Relaxed surfaces of MoNi20B6Zn2 (Fm-3m)

Miller indices refer to the conventional cell with roughly a = 10.4 Å. A slab's termination, or an adsorbate's site, needn't be the most stable one. Unless it was free, the lattice is the bulk crystal's, which may come from another functional.

A (111) slab with CO added as an adsorbate (B12CMo2Ni40OZn4), relaxed in RPBE with the first 39 atoms held:
60
Lattice="7.5125 0 0 -3.7562 6.506 0 0 0 25.4208" pbc="T T F"
Ni -1.712 3.349 6.181
Ni 1.712 3.349 6.181
Ni 0 6.315 6.181
Ni 1.294 0.747 6.289
Ni 6.219 0.747 6.289
Ni 3.756 5.012 6.289
B 0 2.346 6.723
B -1.724 5.333 6.723
B 1.724 5.333 6.723
Zn 3.756 2.169 6.838
Ni 0 4.337 7.538
Mo 0 0 8.314
Ni 2.534 0.01 8.401
Ni 4.978 0.01 8.401
Ni 1.276 2.19 8.401
Ni 6.237 2.19 8.401
Ni 2.498 4.306 8.401
Ni 5.015 4.306 8.401
Ni 3.756 2.169 9.339
Zn 0 4.337 9.985
B 2.056 1.187 10.078
B 5.457 1.187 10.078
B 3.756 4.132 10.078
Ni 0 1.461 10.462
Ni -2.491 5.776 10.462
Ni 2.491 5.776 10.462
Ni 3.756 0.15 10.749
Ni 2.008 3.178 10.749
Ni 5.505 3.178 10.749
Ni 2.008 1.159 12.172
Ni 5.505 1.159 12.172
Ni 3.756 4.188 12.172
Ni 0 2.877 12.459
Ni -1.265 5.068 12.459
Ni 1.265 5.068 12.459
B 3.756 0.205 12.843
B 2.056 3.151 12.843
B 5.457 3.151 12.843
Zn 0 0 12.935
Ni 3.758 2.168 13.567
Ni 2.493 0.036 14.519
Ni 5.017 0.036 14.537
Ni 1.275 2.15 14.508
Ni 6.233 2.143 14.536
Ni 2.532 4.327 14.508
Ni 4.972 4.329 14.519
Mo -0.009 4.343 14.621
Ni 7.475 0.022 15.396
Zn 3.76 2.167 16.032
B 0.01 1.997 16.178
B -2.02 5.504 16.189
B 2.033 5.499 16.178
Ni -1.277 3.591 16.647
Ni 1.297 3.589 16.629
Ni 0.008 5.816 16.647
Ni 1.71 0.988 16.724
Ni 3.756 4.531 16.723
Ni 5.786 0.998 16.872
C 5.51 1.157 18.617
O 5.356 1.246 19.761
